Relaxed structures from a DFT study of atomic O adsorbed on Al/Rh-terminated RhAl(110)

They can include metastable forms and reference structures, such as a clean host or a free molecule. Learned potentials proposed many of the starting structures, and made any amorphous part.

A slab (Al32ORh32), relaxed in rev-vdW-DF2 with the first 32 atoms held:
65
Lattice="10.3569 0 0 -3.4523 9.7646 0 0 0 20" pbc="T T F"
Rh 0.863 1.221 6
Al 3.452 1.221 6
Rh 6.042 1.221 6
Al 8.631 1.221 6
Al 0 3.662 6
Rh 2.589 3.662 6
Al 5.178 3.662 6
Rh 7.768 3.662 6
Rh -0.863 6.103 6
Al 1.726 6.103 6
Rh 4.315 6.103 6
Al 6.905 6.103 6
Al -1.726 8.544 6
Rh 0.863 8.544 6
Al 3.452 8.544 6
Rh 6.042 8.544 6
Al 0 0 8.114
Rh 2.589 0 8.114
Al 5.178 0 8.114
Rh 7.768 0 8.114
Rh -0.863 2.441 8.114
Al 1.726 2.441 8.114
Rh 4.315 2.441 8.114
Al 6.905 2.441 8.114
Al -1.726 4.882 8.114
Rh 0.863 4.882 8.114
Al 3.452 4.882 8.114
Rh 6.042 4.882 8.114
Rh -2.589 7.324 8.114
Al 0 7.324 8.114
Rh 2.589 7.324 8.114
Al 5.179 7.324 8.114
Rh 0.864 1.22 10.187
Al 3.446 1.223 10.244
Rh 6.044 1.218 10.186
Al 8.638 1.216 10.243
Al 0.007 3.656 10.243
Rh 2.598 3.67 10.2
Al 5.184 3.664 10.241
Rh 7.774 3.657 10.186
Rh -0.86 6.101 10.186
Al 1.734 6.105 10.24
Rh 4.32 6.1 10.205
Al 6.904 6.097 10.241
Al -1.731 8.549 10.244
Al 3.453 8.537 10.24
Rh 6.036 8.533 10.2
Rh 0.849 8.554 10.175
Rh 4.312 2.449 12.237
Rh 6.154 4.803 12.238
Rh 0.879 4.886 12.248
Rh 7.759 7.324 12.237
Rh 2.472 7.406 12.227
Rh 4.318 9.749 12.248
Rh 2.577 0.009 12.257
Rh -0.848 2.431 12.252
Al 5.151 0.037 12.438
Al 10.356 -0.001 12.447
Al 1.726 2.442 12.447
Al 6.937 2.412 12.422
Al -1.687 4.862 12.423
Al -0.044 7.337 12.438
Al 3.446 4.915 12.507
Al 5.146 7.318 12.508
O 4.611 5.894 13.485

A slab (Al32ORh32), relaxed in rev-vdW-DF2 with the first 32 atoms held:
65
Lattice="10.3569 0 0 -3.4523 9.7646 0 0 0 20" pbc="T T F"
Rh 0.863 1.221 6
Al 3.452 1.221 6
Rh 6.042 1.221 6
Al 8.631 1.221 6
Al 0 3.662 6
Rh 2.589 3.662 6
Al 5.178 3.662 6
Rh 7.768 3.662 6
Rh -0.863 6.103 6
Al 1.726 6.103 6
Rh 4.315 6.103 6
Al 6.905 6.103 6
Al -1.726 8.544 6
Rh 0.863 8.544 6
Al 3.452 8.544 6
Rh 6.042 8.544 6
Al 0 0 8.114
Rh 2.589 0 8.114
Al 5.178 0 8.114
Rh 7.768 0 8.114
Rh -0.863 2.441 8.114
Al 1.726 2.441 8.114
Rh 4.315 2.441 8.114
Al 6.905 2.441 8.114
Al -1.726 4.882 8.114
Rh 0.863 4.882 8.114
Al 3.452 4.882 8.114
Rh 6.042 4.882 8.114
Rh -2.589 7.324 8.114
Al 0 7.324 8.114
Rh 2.589 7.324 8.114
Al 5.179 7.324 8.114
Rh 0.854 1.234 10.182
Al 3.448 1.231 10.225
Rh 6.056 1.214 10.18
Al 8.632 1.22 10.247
Rh 2.59 3.684 10.224
Al 5.187 3.656 10.249
Rh 7.779 3.651 10.18
Rh -0.88 6.099 10.187
Al 1.713 6.112 10.228
Rh 4.294 6.095 10.224
Al 6.894 6.103 10.224
Rh 6.026 8.548 10.182
Al -1.742 8.555 10.239
Rh 0.861 8.561 10.187
Al 0.007 3.68 10.264
Al 3.437 8.531 10.264
Rh 2.56 0.04 12.242
Rh 4.327 2.386 12.235
Rh 6.097 4.89 12.235
Rh 7.72 7.338 12.242
Rh -0.854 2.454 12.257
Rh 0.807 5.023 12.29
Rh 2.437 7.328 12.29
Rh 4.306 9.752 12.257
Al 10.345 0.009 12.416
Al 6.904 2.442 12.41
Al 1.725 2.482 12.414
Al -1.711 4.901 12.448
Al 5.14 7.31 12.414
Al -0.122 7.41 12.402
Al 1.714 9.744 12.448
Al 3.652 4.741 12.603
O 2.453 5.588 13.557
